Relaxed surfaces of Sr23O26 (P4/mmm)

Miller indices refer to the conventional cell with roughly a = 5.2 Å, c = 31.1 Å. A slab's termination, or an adsorbate's site, needn't be the most stable one. Unless it was free, the lattice is the bulk crystal's, which may come from another functional.

A (001) slab (52 O and 46 Sr atoms, net moment 4 μB), relaxed in r2SCAN with the first 64 atoms held:
98
Lattice="7.289 0 0 0 7.289 0 0 0 43.9665" pbc="T T F"
Sr 0 0 12.882
Sr 3.645 0 12.947
O 1.822 1.822 12.897
O 5.467 1.822 12.897
Sr 0 3.645 12.947
Sr 3.645 3.645 12.882
O 1.822 5.467 12.897
O 5.467 5.467 12.897
O 0 0 15.467
O 3.645 0 15.524
Sr 1.822 1.822 15.485
Sr 5.467 1.822 15.485
O 0 3.645 15.524
O 3.645 3.645 15.467
Sr 1.822 5.467 15.485
Sr 5.467 5.467 15.485
Sr 0 0 18.066
Sr 3.645 0 18.076
O 1.822 1.822 18.07
O 5.467 1.822 18.07
Sr 0 3.645 18.076
Sr 3.645 3.645 18.066
O 1.822 5.467 18.07
O 5.467 5.467 18.07
O 0 0 20.648
O 3.645 3.645 20.648
O 3.645 0 20.656
Sr 1.822 1.822 20.652
Sr 5.467 1.822 20.652
O 0 3.645 20.656
Sr 1.822 5.467 20.652
Sr 5.467 5.467 20.652
Sr 0 0 23.233
Sr 3.645 0 23.233
O 1.822 1.822 23.233
O 5.467 1.822 23.233
Sr 0 3.645 23.233
Sr 3.645 3.645 23.233
O 1.822 5.467 23.233
O 5.467 5.467 23.233
O 0 0 25.818
O 3.645 0 25.81
Sr 1.822 1.822 25.815
Sr 5.467 1.822 25.815
O 0 3.645 25.81
O 3.645 3.645 25.818
Sr 1.822 5.467 25.815
Sr 5.467 5.467 25.815
Sr 0 0 28.4
Sr 3.645 0 28.39
O 1.822 1.822 28.397
O 5.467 1.822 28.397
Sr 0 3.645 28.39
Sr 3.645 3.645 28.4
O 1.822 5.467 28.397
O 5.467 5.467 28.397
O 3.645 0 30.942
O 0 3.645 30.942
O 0 0 31
Sr 1.822 1.822 30.981
Sr 5.467 1.822 30.981
O 3.645 3.645 31
Sr 1.822 5.467 30.981
Sr 5.467 5.467 30.981
O 5.329 1.684 6.574
O 1.684 1.96 6.574
O 5.605 5.329 6.574
O 1.96 5.605 6.574
Sr 0 0 7.443
Sr 3.645 3.645 7.443
O 1.996 1.648 7.83
O 5.641 1.996 7.83
O 1.648 5.293 7.83
O 5.293 5.641 7.83
O 0 0 10.108
O 3.645 3.645 10.108
Sr 1.833 1.812 10.331
Sr 5.477 1.833 10.331
Sr 1.812 5.456 10.331
Sr 5.456 5.477 10.331
O 3.645 0 10.532
O 0 3.645 10.532
Sr 0 0 33.567
Sr 3.645 0 33.558
O 1.822 1.822 33.588
O 5.467 1.822 33.588
Sr 0 3.645 33.558
Sr 3.645 3.645 33.567
O 1.822 5.467 33.588
O 5.467 5.467 33.588
O 3.645 0 36.045
O 0 3.645 36.045
O 0 0 36.06
Sr 1.822 1.822 36.113
Sr 5.467 1.822 36.113
O 3.645 3.645 36.06
Sr 1.822 5.467 36.113
Sr 5.467 5.467 36.113

A (100) slab (78 O and 69 Sr atoms, net moment 6 μB), relaxed in r2SCAN with the first 49 atoms held:
147
Lattice="5.1541 0 0 0 31.0663 0 0 0 28.9775" pbc="T T F"
O 2.577 0 12.854
Sr 0 0 13.546
O 0 2.5 13.546
Sr 2.577 2.586 13.546
Sr 0 5.182 13.546
O 2.577 5.197 13.546
O 0 7.767 13.546
Sr 2.577 7.785 13.546
Sr 0 10.366 13.546
O 2.577 10.37 13.546
O 0 12.948 13.546
Sr 2.577 12.952 13.546
Sr 0 15.533 13.546
O 2.577 15.533 13.546
O 0 18.118 13.546
Sr 2.577 18.115 13.546
Sr 0 20.7 13.546
O 2.577 20.697 13.546
O 0 23.3 13.546
Sr 2.577 23.281 13.546
Sr 0 25.884 13.546
O 2.577 25.869 13.546
Sr 2.577 28.48 13.546
O 0 28.566 13.546
O 2.577 0 14.238
O 0.692 0 16.123
O 4.462 0 16.123
Sr 0 2.586 16.123
O 2.577 2.868 16.123
O 0 5.197 16.123
Sr 2.577 5.247 16.123
Sr 0 7.785 16.123
O 2.577 7.824 16.123
O 0 10.37 16.123
Sr 2.577 10.376 16.123
Sr 0 12.952 16.123
O 2.577 12.956 16.123
O 0 15.533 16.123
Sr 2.577 15.533 16.123
Sr 0 18.115 16.123
O 2.577 18.11 16.123
O 0 20.697 16.123
Sr 2.577 20.69 16.123
O 2.577 23.242 16.123
Sr 0 23.281 16.123
Sr 2.577 25.819 16.123
O 0 25.869 16.123
O 2.577 28.199 16.123
Sr 0 28.48 16.123
O 2.577 0 7.306
Sr 0 0 8.22
Sr 0 5.172 8.434
Sr 2.577 7.771 8.404
Sr 0 10.36 8.413
Sr 2.577 12.948 8.409
Sr 0 15.533 8.412
Sr 2.577 18.118 8.409
Sr 0 20.706 8.413
Sr 2.577 23.295 8.404
Sr 0 25.895 8.434
O 0 2.52 8.516
Sr 2.577 2.594 8.522
O 2.577 5.179 8.468
O 0 7.765 8.477
O 2.577 10.363 8.467
O 0 12.947 8.473
O 2.577 15.533 8.471
O 0 18.119 8.473
O 2.577 20.703 8.467
O 0 23.301 8.477
O 2.577 25.887 8.468
O 0 28.546 8.516
Sr 2.577 28.472 8.522
O 2.577 0 8.752
O 0.683 0 10.889
O 4.471 0 10.889
O 0 5.203 10.945
O 2.577 7.822 10.935
O 0 10.37 10.938
O 2.577 12.955 10.937
O 0 15.533 10.938
O 2.577 18.112 10.937
O 0 20.696 10.938
O 2.577 23.244 10.935
O 0 25.863 10.945
Sr 0 2.577 10.977
O 2.577 2.855 10.977
Sr 2.577 5.247 10.982
Sr 0 7.785 10.961
Sr 2.577 10.372 10.958
Sr 0 12.95 10.96
Sr 2.577 15.533 10.959
Sr 0 18.116 10.96
Sr 2.577 20.694 10.958
Sr 0 23.281 10.961
Sr 2.577 25.819 10.982
O 2.577 28.211 10.977
Sr 0 28.489 10.977
O 2.577 0 18.124
Sr 0 0 18.72
Sr 2.577 2.633 18.684
Sr 0 5.211 18.696
O 2.577 5.238 18.721
O 0 7.787 18.731
Sr 2.577 7.812 18.69
Sr 0 10.384 18.7
O 2.577 10.386 18.73
O 0 12.956 18.731
Sr 2.577 12.96 18.702
Sr 0 15.533 18.703
O 2.577 15.533 18.731
O 0 18.11 18.731
Sr 2.577 18.106 18.702
Sr 0 20.683 18.7
O 2.577 20.681 18.73
O 0 23.279 18.731
Sr 2.577 23.255 18.69
O 2.577 25.829 18.721
Sr 0 25.856 18.696
Sr 2.577 28.434 18.684
O 0 2.499 18.773
O 0 28.567 18.773
O 2.577 0 19.509
O 2.577 2.965 21.131
O 2.577 28.102 21.131
O 0 5.248 21.183
Sr 2.577 5.321 21.244
Sr 0 7.831 21.245
O 2.577 7.863 21.191
O 0 10.393 21.19
O 2.577 12.967 21.196
O 0 15.533 21.194
O 2.577 18.1 21.196
O 0 20.674 21.19
Sr 0 23.236 21.245
O 2.577 23.203 21.191
Sr 2.577 25.746 21.244
O 0 25.818 21.183
Sr 0 2.698 21.285
Sr 2.577 10.403 21.254
Sr 0 12.964 21.254
Sr 2.577 15.533 21.257
Sr 0 18.102 21.254
Sr 2.577 20.664 21.254
Sr 0 28.368 21.285
O 0.662 0 21.468
O 4.492 0 21.468

A (101) slab (78 O and 69 Sr atoms, net moment 6 μB), relaxed in r2SCAN with the first 57 atoms held:
147
Lattice="5.1541 0 0 0 31.4909 0 0 0 30.2314" pbc="T T F"
Sr 0 14.48 12.362
O 2.577 14.48 12.362
O 0.692 30.226 12.362
O 4.462 30.226 12.362
Sr 0 1.286 12.785
O 2.577 1.563 12.831
O 0 17.03 12.785
Sr 2.577 17.027 12.785
O 0 3.862 13.213
Sr 2.577 3.911 13.221
Sr 0 19.578 13.208
O 2.577 19.574 13.207
Sr 0 6.415 13.636
O 2.577 6.454 13.643
O 0 22.142 13.633
Sr 2.577 22.124 13.63
O 0 8.964 14.059
Sr 2.577 8.971 14.06
Sr 0 24.692 14.056
O 2.577 24.677 14.054
O 2.577 29.917 14.222
Sr 0 11.512 14.482
O 2.577 11.516 14.483
O 0 27.338 14.495
Sr 2.577 27.253 14.481
O 0 14.058 14.904
Sr 2.577 14.058 14.904
Sr 0 29.804 14.904
O 0 0.779 15.314
Sr 2.577 0.864 15.328
Sr 0 16.605 15.327
O 2.577 16.6 15.326
O 2.577 29.691 15.587
Sr 2.577 19.146 15.749
O 0 19.152 15.75
Sr 0 3.425 15.753
O 2.577 3.44 15.755
O 0 5.975 16.176
Sr 2.577 5.993 16.179
Sr 0 21.702 16.173
O 2.577 21.663 16.166
Sr 0 8.539 16.601
O 2.577 8.543 16.602
Sr 2.577 24.206 16.588
O 0 24.255 16.596
O 0 11.087 17.024
Sr 2.577 11.09 17.024
O 2.577 26.553 16.977
Sr 0 26.831 17.023
Sr 0 13.637 17.447
O 2.577 13.637 17.447
O 0.692 29.382 17.447
O 4.462 29.382 17.447
Sr 0 0.442 17.87
O 2.577 0.72 17.916
O 0 16.186 17.87
Sr 2.577 16.183 17.869
Sr 2.577 18.181 7.68
Sr 0 2.401 7.759
O 0 18.206 7.772
O 2.577 2.476 7.869
O 0 4.75 8.25
Sr 2.577 4.827 8.214
O 2.577 20.505 8.22
Sr 0 20.564 8.193
Sr 0 7.303 8.603
Sr 2.577 23.04 8.591
O 2.577 7.322 8.66
O 0 23.061 8.667
O 2.577 30.598 8.739
Sr 2.577 9.819 9.009
Sr 0 25.548 9.041
O 0 9.79 9.07
O 2.577 25.531 9.063
Sr 0 12.324 9.43
O 2.577 12.319 9.491
Sr 2.577 28.005 9.541
O 0 28.092 9.568
Sr 0 30.522 9.794
O 0 14.788 9.926
Sr 2.577 14.802 9.867
O 2.577 17.388 10.037
O 0 1.608 10.1
Sr 0 17.37 10.069
Sr 2.577 1.667 10.218
O 2.577 30.553 10.173
Sr 0 4.29 10.716
O 2.577 4.325 10.664
O 0 20.017 10.666
Sr 2.577 19.993 10.682
O 0 6.832 11.073
Sr 2.577 6.857 11.115
O 2.577 22.506 11.06
Sr 0 22.555 11.109
Sr 0 9.389 11.529
O 2.577 9.398 11.5
Sr 2.577 25.043 11.539
O 0 25.094 11.515
O 0 11.921 11.924
O 2.577 27.393 11.916
Sr 2.577 11.92 11.957
Sr 0 27.665 11.993
O 0 3.027 18.314
Sr 2.577 3.074 18.281
Sr 0 18.746 18.27
O 2.577 18.732 18.303
Sr 0 5.559 18.711
O 2.577 5.594 18.737
O 0 21.289 18.73
Sr 2.577 21.275 18.689
Sr 2.577 8.102 19.128
O 2.577 23.803 19.142
Sr 0 23.851 19.106
O 0 8.113 19.162
Sr 0 10.659 19.547
O 2.577 29.126 19.514
O 2.577 10.64 19.567
Sr 2.577 26.49 19.58
O 0 26.528 19.691
Sr 0 29.079 20.147
O 0 13.263 20.188
Sr 2.577 13.286 20.159
O 0 0.041 20.278
Sr 2.577 0.127 20.314
O 2.577 15.858 20.303
Sr 0 15.855 20.361
O 0 18.336 20.731
Sr 0 2.597 20.794
O 2.577 2.607 20.758
Sr 2.577 18.321 20.798
O 2.577 29.01 20.92
O 2.577 20.812 21.147
O 0 5.122 21.158
Sr 2.577 5.11 21.237
Sr 0 20.834 21.205
Sr 0 7.618 21.634
O 2.577 7.606 21.579
Sr 2.577 23.29 21.593
O 0 23.357 21.556
O 2.577 25.625 21.918
Sr 2.577 10.096 22.045
O 0 10.153 22.003
Sr 0 25.754 22.077
Sr 0 12.478 22.547
O 2.577 12.454 22.459
O 0.636 28.395 22.756
O 4.518 28.395 22.756

A (101) slab (78 O and 69 Sr atoms, net moment 6 μB), relaxed in r2SCAN with the first 61 atoms held:
147
Lattice="5.1541 0 0 0 31.4909 0 0 0 30.6537" pbc="T T F"
Sr 0 14.48 12.361
O 2.577 14.48 12.361
O 0.692 30.226 12.361
O 4.462 30.226 12.361
Sr 0 1.286 12.785
O 2.577 1.563 12.831
O 0 17.03 12.784
Sr 2.577 17.027 12.784
O 0 3.862 13.212
Sr 2.577 3.911 13.22
Sr 0 19.578 13.207
O 2.577 19.574 13.207
Sr 0 6.415 13.636
O 2.577 6.454 13.642
O 0 22.142 13.633
Sr 2.577 22.124 13.63
O 0 8.964 14.059
Sr 2.577 8.971 14.06
Sr 0 24.692 14.056
O 2.577 24.677 14.053
O 2.577 29.917 14.221
Sr 0 11.512 14.481
O 2.577 11.516 14.482
O 0 27.338 14.495
Sr 2.577 27.253 14.48
O 0 14.058 14.904
Sr 2.577 14.058 14.904
Sr 0 29.804 14.904
O 0 0.779 15.313
Sr 2.577 0.864 15.327
Sr 0 16.605 15.326
O 2.577 16.6 15.325
O 2.577 29.691 15.586
Sr 2.577 19.146 15.748
O 0 19.152 15.749
Sr 0 3.425 15.752
O 2.577 3.44 15.754
O 0 5.975 16.175
Sr 2.577 5.993 16.178
Sr 0 21.702 16.172
O 2.577 21.663 16.165
Sr 0 8.539 16.6
O 2.577 8.543 16.601
Sr 2.577 24.206 16.587
O 0 24.255 16.595
O 0 11.087 17.023
Sr 2.577 11.09 17.023
O 2.577 26.553 16.977
Sr 0 26.831 17.023
Sr 0 13.637 17.446
O 2.577 13.637 17.446
O 0.692 29.382 17.446
O 4.462 29.382 17.446
Sr 0 0.442 17.869
O 2.577 0.72 17.915
O 0 16.186 17.869
Sr 2.577 16.183 17.869
O 0 3.018 18.297
Sr 2.577 3.067 18.305
Sr 0 18.734 18.292
O 2.577 18.731 18.291
Sr 0 2.421 7.754
O 2.577 2.496 7.861
Sr 0 20.734 8.104
O 0 4.769 8.249
Sr 2.577 4.847 8.213
O 2.577 20.755 8.183
Sr 0 7.321 8.604
Sr 2.577 23.113 8.603
O 2.577 7.341 8.66
O 0 23.06 8.657
O 2.577 30.63 8.748
Sr 2.577 9.84 9.01
O 0 9.817 9.071
Sr 0 25.59 9.056
O 2.577 25.6 9.077
Sr 0 12.351 9.426
O 2.577 12.343 9.486
Sr 2.577 28.045 9.562
O 0 28.11 9.58
Sr 2.577 14.869 9.845
Sr 0 30.544 9.794
O 0 14.861 9.904
O 0 1.624 10.095
Sr 2.577 1.682 10.209
O 2.577 30.579 10.184
O 2.577 17.331 10.344
Sr 0 17.351 10.285
O 0 19.934 10.456
Sr 2.577 19.916 10.488
Sr 0 4.3 10.715
O 2.577 4.337 10.662
O 0 6.846 11.072
Sr 2.577 6.869 11.115
Sr 0 22.538 11.108
O 2.577 22.516 11.076
Sr 0 9.403 11.528
O 2.577 9.409 11.499
Sr 2.577 25.046 11.546
O 0 25.079 11.504
O 0 11.942 11.914
Sr 2.577 11.941 11.948
O 2.577 27.397 11.931
Sr 0 27.674 12.001
Sr 0 5.559 18.712
O 0 21.306 18.726
Sr 2.577 21.292 18.68
O 2.577 5.595 18.751
Sr 2.577 8.1 19.136
O 2.577 23.813 19.141
Sr 0 23.862 19.105
O 0 8.095 19.15
Sr 0 10.636 19.546
O 2.577 29.139 19.514
O 2.577 10.652 19.586
Sr 2.577 26.503 19.576
O 0 26.542 19.687
O 0 13.173 19.986
Sr 2.577 13.198 19.968
Sr 0 29.087 20.146
O 0 0.051 20.281
Sr 2.577 0.132 20.321
Sr 0 15.825 20.578
O 2.577 15.794 20.609
O 0 18.399 20.719
Sr 0 2.605 20.8
O 2.577 2.619 20.771
Sr 2.577 18.383 20.779
O 2.577 29.021 20.92
O 2.577 20.833 21.142
O 0 5.127 21.163
Sr 2.577 5.131 21.246
Sr 0 20.862 21.205
Sr 0 7.646 21.645
O 2.577 7.664 21.591
Sr 2.577 23.312 21.592
O 0 23.384 21.557
O 2.577 25.647 21.916
O 0 10.14 21.993
Sr 2.577 10.157 22.058
Sr 0 25.774 22.076
O 2.577 12.69 22.426
Sr 0 12.634 22.462
O 0.636 28.418 22.76
O 4.519 28.418 22.76
O 0 14.991 22.877
Sr 2.577 15.014 22.969
